Relaxed structures from a DFT study of the Σ19 (532)[-111] symmetric tilt grain boundary in L12 Al3Sc

They can include metastable forms and reference structures, such as a clean host or a free molecule. Learned potentials proposed many of the starting structures, and made any amorphous part.

One form of the boundary (108 Al and 36 Sc atoms), relaxed in r2SCAN:
144
Lattice="7.0782 0 0 2.3594 14.5444 0 0 0 24.5379" pbc="T T T"
Al 2.92 4.364 0.115
Sc 7.7 11.709 0.217
Al 2.927 1.496 0.491
Al 7.688 8.831 0.517
Sc 7.659 5.912 0.801
Al 5.31 13.207 0.909
Al 0.569 3.027 1.118
Al 5.328 10.373 1.229
Sc 0.577 0.205 1.542
Al 5.312 7.476 1.479
Al 5.299 4.569 1.801
Al 2.985 11.902 1.935
Al 5.31 1.692 2.219
Sc 2.969 8.995 2.188
Al 2.924 6.084 2.463
Al 7.663 13.4 2.618
Sc 2.938 3.232 2.748
Al 7.685 10.553 2.896
Al 7.646 7.686 3.051
Al 2.877 0.379 3.264
Al 7.637 4.695 3.414
Sc 5.328 12.063 3.678
Al 5.4 9.191 3.784
Al 0.598 1.875 4.004
Sc 5.304 6.325 4.068
Al 2.972 13.597 4.394
Al 5.349 3.438 4.483
Al 2.903 10.841 4.532
Al 2.881 7.681 4.722
Sc 5.207 0.489 4.962
Al 2.778 4.894 5.116
Al 3.007 2.275 5.387
Al 7.753 6.46 5.365
Al 7.774 12.216 5.369
Sc 7.783 9.331 5.472
Sc 4.243 9.331 6.491
Al 6.546 2.275 6.577
Al 4.214 6.46 6.599
Al 4.235 12.216 6.595
Al 6.317 4.894 6.848
Sc 1.668 0.489 7.002
Al 6.42 7.681 7.242
Al 6.442 10.841 7.432
Al 1.81 3.438 7.48
Al 6.511 13.597 7.57
Sc 1.765 6.325 7.896
Al 4.137 1.875 7.959
Al 1.86 9.191 8.18
Sc 8.867 12.063 8.286
Al 4.098 4.695 8.55
Al 6.416 0.379 8.699
Al 4.107 7.686 8.912
Al 4.146 10.553 9.068
Sc 6.477 3.232 9.216
Al 4.124 13.4 9.345
Al 6.463 6.084 9.5
Al 1.771 1.692 9.745
Sc 6.508 8.995 9.776
Al 6.524 11.902 10.028
Al 1.759 4.569 10.163
Sc 4.117 0.205 10.422
Al 1.773 7.476 10.485
Al 1.789 10.373 10.735
Al 4.108 3.027 10.846
Al 8.849 13.207 11.055
Sc 4.12 5.912 11.162
Al 4.149 8.831 11.447
Al 6.466 1.496 11.472
Sc 4.161 11.709 11.747
Al 6.46 4.364 11.848
Al 1.77 0 12.116
Al 6.488 7.272 12.116
Al 6.517 10.18 12.384
Sc 1.738 2.836 12.486
Al 1.75 5.714 12.786
Al 6.511 13.049 12.76
Sc 1.778 8.633 13.07
Al 4.128 1.337 13.178
Al 8.869 11.517 13.387
Al 4.11 4.172 13.497
Al 4.125 7.069 13.748
Sc 8.86 14.339 13.81
Al 4.139 9.975 14.07
Al 6.453 2.642 14.204
Sc 6.468 5.549 14.457
Al 4.127 12.852 14.488
Al 6.513 8.461 14.732
Al 1.775 1.144 14.887
Sc 6.499 11.313 15.017
Al 1.752 3.992 15.164
Al 1.792 6.858 15.32
Al 6.561 14.165 15.533
Al 1.8 9.849 15.683
Sc 4.11 2.481 15.947
Al 4.038 5.353 16.053
Sc 4.134 8.219 16.337
Al 8.84 12.669 16.273
Al 6.466 0.947 16.663
Al 6.535 3.703 16.801
Al 4.089 11.106 16.752
Al 6.557 6.864 16.991
Sc 4.23 14.055 17.231
Al 6.66 9.65 17.385
Al 1.664 2.329 17.638
Al 1.685 8.084 17.634
Sc 1.655 5.213 17.741
Al 6.431 12.269 17.656
Sc 5.194 5.213 18.76
Al 2.892 12.269 18.846
Al 5.203 2.329 18.864
Al 5.224 8.084 18.868
Al 3.121 9.65 19.117
Sc 7.769 14.055 19.271
Al 3.018 6.864 19.511
Al 2.996 3.703 19.701
Al 7.628 11.106 19.749
Al 2.927 0.947 19.839
Sc 7.673 8.219 20.165
Al 5.301 12.669 20.228
Al 7.577 5.353 20.449
Sc 0.571 2.481 20.555
Al 5.339 9.849 20.819
Al 3.022 14.165 20.968
Al 5.331 6.858 21.181
Al 5.291 3.992 21.337
Sc 2.96 11.313 21.485
Al 5.314 1.144 21.614
Al 2.974 8.461 21.769
Sc 2.929 5.549 22.044
Al 7.666 12.852 22.014
Al 2.914 2.642 22.297
Al 7.678 9.975 22.432
Sc 5.321 14.339 22.691
Al 7.664 7.069 22.754
Al 7.649 4.172 23.004
Al 5.33 11.517 23.115
Al 0.589 1.337 23.324
Sc 5.317 8.633 23.431
Al 5.289 5.714 23.716
Al 2.971 13.049 23.741
Sc 5.277 2.836 24.016
Al 2.978 10.18 24.117
Al 5.309 0 24.385
Al 2.949 7.272 24.385

One form of the boundary (108 Al and 36 Sc atoms), relaxed in r2SCAN:
144
Lattice="7.0782 0 0 2.3594 14.5444 0 0 0 24.727" pbc="T T T"
Sc 6.262 7.239 0.174
Al 3.898 14.479 0.166
Al 6.243 4.347 0.524
Al 3.913 11.64 0.484
Al 3.904 8.752 0.841
Sc 6.265 1.479 0.853
Al 3.895 5.88 1.191
Al 8.64 13.152 1.166
Sc 8.63 10.278 1.433
Al 3.886 3.007 1.512
Al 3.887 0.155 1.787
Al 1.524 7.425 1.847
Al 6.268 11.79 2.147
Sc 1.51 4.518 2.179
Al 6.276 8.967 2.521
Al 1.523 1.66 2.564
Al 6.263 6.099 2.858
Sc 3.944 13.343 2.89
Al 3.879 10.489 3.132
Al 6.221 3.213 3.177
Al 6.303 0.334 3.543
Sc 3.909 7.605 3.498
Al 8.619 11.986 3.795
Al 3.902 4.732 3.854
Sc 3.889 1.813 4.125
Al 1.485 9.108 4.14
Al 6.506 13.508 4.253
Al 1.581 6.252 4.438
Sc 6.151 10.789 4.935
Al 1.559 3.318 4.966
Al 6.225 7.88 5.165
Al 1.365 0.588 5.31
Sc 6.269 4.957 5.488
Al 3.522 12.248 5.575
Al 6.304 2.13 5.711
Al 3.771 9.42 5.676
Al 7.931 6.756 6.834
Sc 5.598 13.766 6.756
Al 3.313 2.099 6.89
Sc 3.126 5.017 6.917
Al 7.991 9.473 6.882
Al 7.976 12.217 6.958
Al 5.522 0.552 7.599
Al 3.202 7.886 7.689
Al 5.47 3.544 7.883
Sc 3.239 10.799 8.014
Al 5.504 6.377 8.086
Al 3.187 13.618 8.135
Sc 0.789 1.972 8.355
Al 5.594 9.238 8.36
Al 7.841 4.857 8.804
Al 5.585 12.064 8.92
Al 3.17 0.454 9.226
Sc 7.896 7.759 9.332
Al 3.147 3.323 9.42
Al 7.919 10.586 9.555
Al 3.168 6.131 9.831
Sc 7.922 13.419 9.84
Al 5.533 1.777 10.162
Al 3.191 9.051 10.252
Sc 5.525 4.649 10.571
Al 3.197 11.928 10.58
Al 0.809 0.26 10.843
Al 5.514 7.511 10.834
Al 0.798 3.096 11.147
Sc 5.556 10.37 11.211
Al 7.888 5.972 11.527
Al 5.553 13.255 11.539
Sc 3.165 1.598 11.832
Al 7.914 8.876 11.904
Al 3.161 4.446 12.172
Al 7.908 11.734 12.22
Al 5.54 0.066 12.529
Sc 3.176 7.305 12.537
Al 5.525 2.905 12.848
Al 3.194 10.197 12.888
Al 5.534 5.792 13.205
Sc 3.172 13.066 13.216
Al 0.798 1.392 13.53
Al 5.543 8.664 13.555
Sc 0.808 4.266 13.797
Al 5.551 11.538 13.875
Al 7.914 7.12 14.211
Al 5.551 14.39 14.15
Al 3.17 2.754 14.51
Sc 7.928 10.026 14.543
Al 3.161 5.577 14.884
Al 7.914 12.884 14.927
Al 3.174 8.446 15.221
Sc 5.494 1.201 15.254
Al 5.559 4.055 15.496
Al 3.217 11.332 15.54
Sc 5.528 6.939 15.861
Al 3.134 14.211 15.907
Al 0.818 2.558 16.158
Al 5.536 9.812 16.218
Al 7.953 5.436 16.504
Sc 5.548 12.732 16.488
Al 2.932 1.036 16.616
Al 7.856 8.292 16.801
Sc 3.287 3.756 17.298
Al 7.878 11.226 17.33
Al 3.212 6.664 17.528
Al 8.072 13.956 17.673
Al 5.915 2.297 17.938
Sc 3.168 9.587 17.852
Al 5.666 5.125 18.039
Al 3.134 12.415 18.074
Sc 3.84 0.778 19.12
Al 1.447 5.071 19.245
Al 1.506 7.788 19.198
Al 1.461 2.328 19.322
Sc 6.312 9.528 19.28
Al 6.124 12.446 19.253
Al 3.916 13.992 19.963
Al 6.236 6.659 20.053
Al 3.967 11.001 20.247
Sc 6.199 3.745 20.377
Al 3.933 8.167 20.449
Al 6.251 0.927 20.498
Al 3.843 5.306 20.724
Sc 8.649 12.573 20.718
Al 1.597 9.687 21.167
Al 3.852 2.48 21.284
Al 6.268 14.09 21.589
Sc 1.542 6.785 21.696
Al 6.291 11.222 21.784
Al 1.519 3.959 21.919
Sc 1.516 1.125 22.203
Al 6.269 8.413 22.195
Al 3.904 12.767 22.525
Al 6.246 5.493 22.616
Al 6.241 2.616 22.944
Sc 3.913 9.896 22.935
Al 3.924 7.033 23.198
Al 8.629 14.284 23.206
Al 8.64 11.448 23.511
Sc 3.882 4.174 23.574
Al 3.885 1.289 23.903
Al 1.55 8.572 23.891
Sc 6.273 12.946 24.195
Al 1.524 5.668 24.267
Al 6.277 10.098 24.536
Al 1.53 2.81 24.583

One form of the boundary (108 Al and 36 Sc atoms), relaxed in r2SCAN:
144
Lattice="7.0782 0 0 2.3594 14.5444 0 0 0 24.6763" pbc="T T T"
Al 3.056 4.393 0.285
Sc 7.826 11.655 0.33
Al 3.086 1.537 0.634
Al 7.807 8.79 0.693
Sc 7.773 5.915 0.965
Al 5.458 13.184 1.003
Al 0.716 3.065 1.326
Al 5.449 10.315 1.354
Sc 0.751 0.215 1.683
Al 5.424 7.453 1.673
Al 5.422 4.601 1.993
Al 3.106 11.871 2.015
Al 5.483 1.739 2.309
Sc 3.09 8.959 2.401
Al 3.045 6.075 2.647
Al 7.836 13.375 2.639
Sc 3.079 3.233 2.956
Al 7.803 10.533 3.026
Al 3.14 0.395 3.217
Al 7.756 7.64 3.295
Al 7.778 4.765 3.653
Sc 5.456 12.009 3.669
Al 5.509 9.168 3.984
Al 0.827 1.886 4.263
Sc 5.442 6.362 4.363
Al 3.121 13.591 4.45
Al 5.468 3.483 4.641
Al 2.983 10.852 4.622
Sc 5.505 0.535 4.871
Al 2.769 7.537 4.952
Al 2.781 4.776 5.361
Sc 7.833 9.408 5.646
Al 7.842 12.297 5.561
Al 5.534 13.906 5.639
Al 3.202 2.086 5.662
Sc 4.157 9.31 6.652
Al 6.257 2.275 6.848
Al 4.176 6.437 6.791
Al 6.369 4.931 6.908
Al 4.001 12.183 6.865
Al 6.391 7.683 7.278
Sc 1.423 0.556 7.385
Al 1.691 3.45 7.617
Al 6.346 10.887 7.575
Sc 1.675 6.335 7.933
Al 6.353 13.612 8.061
Al 3.945 1.949 8.374
Al 1.752 9.191 8.361
Sc 8.731 12.073 8.578
Al 3.999 4.715 8.736
Al 6.246 0.409 9.025
Al 4.007 7.685 9.081
Al 4.029 10.542 9.281
Sc 6.368 3.277 9.422
Al 6.361 6.118 9.629
Al 3.948 13.403 9.662
Sc 6.388 8.997 9.949
Al 1.605 1.737 10.022
Al 1.654 4.623 10.324
Al 6.367 11.871 10.286
Sc 3.944 0.212 10.679
Al 1.658 7.47 10.65
Al 3.983 3.075 11.045
Al 8.734 10.346 10.963
Al 8.69 13.203 11.318
Sc 4.01 5.943 11.377
Al 6.32 1.527 11.688
Al 4.031 8.818 11.661
Sc 3.998 11.675 11.986
Al 6.348 4.42 12.055
Al 1.6 0.004 12.334
Al 6.372 7.286 12.335
Al 6.381 10.152 12.623
Sc 1.611 2.889 12.668
Al 1.631 5.754 13.032
Al 6.352 13.008 12.972
Al 3.98 1.36 13.341
Sc 1.665 8.629 13.303
Al 3.989 4.229 13.692
Al 8.721 11.479 13.664
Al 4.013 7.092 14.011
Sc 8.687 14.329 14.021
Al 4.016 9.943 14.331
Al 6.331 2.674 14.353
Al 3.954 12.805 14.647
Sc 6.348 5.585 14.739
Al 1.601 1.169 14.977
Al 6.392 8.469 14.985
Sc 6.359 11.312 15.294
Al 1.635 4.011 15.364
Al 1.682 6.905 15.633
Al 6.298 14.149 15.555
Sc 3.982 2.535 16.007
Al 1.659 9.779 15.991
Al 3.929 5.377 16.322
Al 8.611 12.658 16.601
Sc 3.995 8.182 16.701
Al 6.316 0.953 16.789
Al 6.455 3.692 16.96
Al 3.97 11.061 16.979
Sc 3.932 14.01 17.209
Al 6.669 7.008 17.29
Al 6.657 9.768 17.699
Al 1.595 2.248 17.899
Al 3.904 0.639 17.977
Sc 1.605 5.136 17.984
Al 6.235 12.458 18
Sc 5.281 5.235 18.99
Al 5.262 8.107 19.129
Al 5.437 2.362 19.203
Al 3.069 9.614 19.246
Al 3.181 12.269 19.186
Al 3.047 6.861 19.616
Sc 8.015 13.989 19.723
Al 3.091 3.657 19.914
Al 7.746 11.095 19.955
Sc 7.763 8.209 20.271
Al 3.084 0.933 20.399
Al 7.686 5.354 20.699
Al 5.493 12.595 20.712
Sc 0.707 2.471 20.916
Al 5.439 9.83 21.074
Al 5.431 6.859 21.419
Al 3.191 14.136 21.363
Al 5.409 4.003 21.62
Sc 3.069 11.267 21.76
Al 5.489 1.141 22.001
Al 3.077 8.426 21.967
Sc 3.05 5.547 22.287
Al 7.833 12.807 22.36
Al 3.071 2.673 22.624
Al 7.784 9.922 22.662
Al 7.779 7.075 22.988
Sc 5.493 14.333 23.017
Al 0.704 4.198 23.301
Al 5.455 11.47 23.383
Al 0.748 1.342 23.657
Sc 5.427 8.602 23.715
Al 5.407 5.727 24
Al 3.117 13.017 24.026
Sc 5.44 2.87 24.324
Al 3.089 10.125 24.393
Al 3.066 7.258 24.673
Al 7.838 14.54 24.672

The cleaved cell (108 Al and 36 Sc atoms), relaxed in r2SCAN:
144
Lattice="7.0782 0 0 2.3594 14.5444 0 0 0 37.5379" pbc="T T F"
Al 4.283 6.495 6.724
Sc 4.078 9.337 7.003
Al 6.534 2.184 7.059
Al 4.332 12.201 7.335
Al 6.488 4.983 7.38
Sc 1.703 0.513 7.626
Al 6.492 7.811 7.562
Al 1.797 3.423 7.927
Al 6.507 10.715 7.894
Al 6.496 13.589 8.228
Sc 1.813 6.342 8.297
Al 4.116 1.925 8.495
Al 1.703 9.197 8.544
Al 4.147 4.749 8.885
Sc 8.9 12.058 8.892
Al 6.424 0.367 9.229
Al 4.159 7.621 9.289
Al 4.161 10.544 9.606
Sc 6.443 3.24 9.768
Al 6.474 6.114 9.941
Al 4.15 13.38 9.945
Al 1.746 1.725 10.294
Sc 6.49 8.979 10.332
Al 1.779 4.572 10.625
Al 6.49 11.882 10.576
Al 1.776 7.46 10.934
Sc 4.113 0.214 10.991
Al 4.087 3.054 11.321
Al 1.781 10.354 11.252
Sc 4.124 5.921 11.642
Al 8.85 13.214 11.609
Al 4.138 8.806 11.943
Al 6.465 1.508 12.006
Al 6.462 4.386 12.346
Sc 4.14 11.689 12.329
Al 6.489 7.258 12.621
Al 1.769 0.002 12.666
Al 6.507 10.171 12.918
Sc 1.736 2.84 13.028
Al 1.755 5.714 13.275
Al 6.507 13.041 13.295
Sc 1.778 8.624 13.57
Al 4.121 1.35 13.703
Al 8.856 11.509 13.926
Al 4.101 4.195 14.012
Al 4.121 7.061 14.257
Sc 8.855 14.346 14.344
Al 4.129 9.964 14.601
Al 6.451 2.654 14.731
Sc 6.472 5.551 14.965
Al 4.12 12.855 15.032
Al 6.509 8.451 15.242
Al 1.771 1.152 15.426
Sc 6.487 11.309 15.549
Al 1.75 3.999 15.683
Al 1.793 6.857 15.829
Al 6.557 14.168 16.08
Al 1.788 9.842 16.201
Sc 4.103 2.492 16.468
Al 4.035 5.359 16.566
Al 8.83 12.676 16.805
Sc 4.128 8.216 16.863
Al 6.461 0.956 17.187
Al 6.531 3.717 17.321
Al 4.082 11.104 17.276
Al 6.549 6.86 17.503
Sc 4.222 14.063 17.777
Al 6.652 9.647 17.908
Al 1.678 8.08 18.149
Al 1.658 2.34 18.16
Al 6.412 12.267 18.177
Sc 1.649 5.221 18.26
Sc 5.188 5.221 19.278
Al 5.197 2.34 19.378
Al 5.217 8.08 19.389
Al 2.873 12.267 19.36
Al 3.112 9.647 19.63
Sc 7.761 14.063 19.761
Al 3.01 6.86 20.035
Al 2.991 3.717 20.217
Al 7.621 11.104 20.262
Al 2.922 0.956 20.35
Sc 7.667 8.216 20.675
Al 5.291 12.676 20.733
Al 7.574 5.359 20.972
Sc 0.564 2.492 21.07
Al 5.327 9.842 21.337
Al 3.018 14.168 21.458
Al 5.332 6.857 21.709
Al 5.289 3.999 21.855
Sc 2.948 11.309 21.989
Al 5.31 1.152 22.112
Al 2.97 8.451 22.296
Al 7.659 12.855 22.506
Sc 2.932 5.551 22.573
Al 2.912 2.654 22.807
Al 7.668 9.964 22.937
Sc 5.316 14.346 23.194
Al 7.661 7.061 23.281
Al 7.64 4.195 23.526
Al 5.317 11.509 23.612
Al 0.582 1.35 23.835
Sc 5.317 8.624 23.968
Al 2.968 13.041 24.243
Al 5.294 5.714 24.262
Sc 5.275 2.84 24.51
Al 2.968 10.171 24.62
Al 5.308 0.002 24.872
Al 2.95 7.258 24.917
Al 2.923 4.386 25.192
Sc 7.679 11.689 25.209
Al 2.926 1.508 25.532
Al 7.677 8.806 25.595
Sc 7.663 5.921 25.896
Al 5.311 13.214 25.929
Al 0.548 3.054 26.217
Al 5.32 10.354 26.286
Sc 0.574 0.214 26.547
Al 5.315 7.46 26.604
Al 5.318 4.572 26.913
Al 2.951 11.882 26.962
Al 5.285 1.725 27.244
Sc 2.951 8.979 27.206
Al 2.935 6.114 27.597
Al 7.689 13.38 27.593
Sc 2.904 3.24 27.77
Al 7.7 10.544 27.932
Al 7.698 7.621 28.249
Al 2.884 0.367 28.309
Sc 5.361 12.058 28.646
Al 7.686 4.749 28.653
Al 0.577 1.925 29.042
Al 5.242 9.197 28.994
Sc 5.353 6.342 29.24
Al 2.957 13.589 29.31
Al 5.336 3.423 29.611
Al 2.968 10.715 29.644
Sc 5.242 0.513 29.911
Al 2.953 7.811 29.976
Al 2.949 4.983 30.158
Al 7.871 12.201 30.203
Al 2.995 2.184 30.478
Sc 7.617 9.337 30.535
Al 7.822 6.495 30.814

The cleaved cell (108 Al and 36 Sc atoms), relaxed in r2SCAN:
144
Lattice="7.0782 0 0 2.3594 14.5444 0 0 0 37.5379" pbc="T T F"
Al 1.706 8.092 6.59
Al 4.128 6.492 7.219
Al 8.825 13.996 7.279
Sc 4.057 9.382 7.409
Al 6.557 2.137 7.519
Al 6.393 4.941 7.752
Al 6.444 7.763 7.849
Al 4.244 12.301 7.801
Sc 1.771 0.583 8.191
Al 6.466 10.695 8.306
Al 1.807 3.427 8.362
Al 6.503 13.574 8.597
Sc 1.711 6.292 8.842
Al 4.146 1.937 9.002
Al 1.722 9.203 9.068
Al 4.094 4.743 9.361
Sc 8.848 12.071 9.396
Al 4.087 7.635 9.749
Al 6.474 0.408 9.843
Al 4.108 10.524 10.055
Sc 6.443 3.242 10.189
Al 6.402 6.107 10.371
Al 4.122 13.387 10.454
Sc 6.452 8.975 10.715
Al 1.748 1.73 10.812
Al 6.453 11.878 11.017
Al 1.743 4.563 11.108
Al 1.732 7.479 11.399
Sc 4.102 0.204 11.452
Al 1.735 10.355 11.721
Al 4.086 3.057 11.799
Sc 4.085 5.929 12.093
Al 8.822 13.212 12.093
Al 4.105 8.813 12.386
Al 6.447 1.534 12.494
Al 6.429 4.385 12.796
Sc 4.116 11.69 12.776
Al 6.448 7.276 13.062
Al 1.755 0.011 13.152
Al 6.47 10.163 13.359
Sc 1.721 2.854 13.497
Al 1.728 5.725 13.736
Al 6.473 13.05 13.767
Sc 1.741 8.628 14.028
Al 4.106 1.359 14.172
Al 8.825 11.51 14.389
Al 4.086 4.193 14.472
Al 4.095 7.075 14.71
Sc 8.826 14.35 14.811
Al 4.102 9.959 15.046
Al 6.426 2.658 15.194
Sc 6.446 5.561 15.416
Al 4.091 12.856 15.489
Al 6.475 8.455 15.694
Al 1.745 1.154 15.886
Sc 6.453 11.31 15.998
Al 1.723 4.005 16.143
Al 1.762 6.869 16.287
Al 6.524 14.172 16.533
Al 1.757 9.841 16.655
Sc 4.078 2.498 16.933
Al 4.013 5.368 17.025
Sc 4.098 8.224 17.317
Al 8.795 12.675 17.268
Al 6.435 0.962 17.653
Al 4.05 11.103 17.732
Al 6.5 3.723 17.786
Al 6.516 6.863 17.959
Sc 4.192 14.063 18.229
Al 6.62 9.649 18.362
Al 1.634 2.342 18.626
Al 1.647 8.082 18.609
Al 6.383 12.269 18.63
Sc 1.62 5.223 18.712
Sc 5.159 5.225 19.747
Al 5.159 2.344 19.849
Al 5.185 8.082 19.848
Al 2.838 12.272 19.817
Al 3.082 9.65 20.086
Sc 7.721 14.064 20.223
Al 2.975 6.859 20.497
Al 2.954 3.725 20.685
Al 7.581 11.107 20.718
Al 2.887 0.965 20.817
Sc 7.633 8.218 21.134
Al 5.252 12.678 21.186
Al 7.548 5.365 21.438
Sc 0.531 2.5 21.542
Al 5.293 9.844 21.796
Al 2.979 14.174 21.919
Al 5.298 6.863 22.173
Al 5.254 4.004 22.321
Sc 2.908 11.31 22.441
Al 5.27 1.157 22.569
Al 2.936 8.455 22.749
Sc 2.899 5.552 23.042
Al 7.617 12.856 22.957
Al 2.878 2.657 23.276
Al 7.635 9.962 23.396
Sc 5.277 14.355 23.651
Al 7.633 7.07 23.752
Al 7.609 4.199 24.008
Al 5.277 11.517 24.059
Al 0.545 1.357 24.295
Sc 5.282 8.632 24.424
Al 5.263 5.725 24.727
Al 2.922 13.046 24.683
Sc 5.246 2.847 24.971
Al 2.925 10.167 25.073
Al 5.265 0.011 25.316
Al 2.913 7.27 25.372
Al 2.893 4.381 25.69
Sc 7.634 11.692 25.66
Al 2.888 1.528 26.008
Al 7.639 8.809 26.069
Sc 7.631 5.924 26.383
Al 5.268 13.226 26.376
Al 0.518 3.063 26.727
Al 5.281 10.36 26.738
Sc 0.515 0.209 26.966
Al 5.293 7.474 27.042
Al 5.276 4.574 27.357
Al 2.918 11.89 27.4
Al 5.254 1.74 27.684
Sc 2.923 8.987 27.672
Al 2.93 6.135 27.978
Al 7.645 13.377 28.027
Sc 2.903 3.235 28.355
Al 7.664 10.562 28.367
Al 2.832 0.378 28.72
Al 7.684 7.615 28.759
Sc 5.318 12.08 29.082
Al 7.653 4.732 29.202
Al 0.519 1.9 29.444
Al 5.238 9.214 29.444
Sc 5.299 6.366 29.651
Al 2.915 13.608 29.763
Al 5.372 3.479 29.995
Al 2.942 10.759 30.091
Sc 5.179 0.552 30.285
Al 2.951 7.9 30.425
Al 2.938 5.146 30.513
Al 7.821 12.256 30.644
Sc 7.624 9.425 30.948
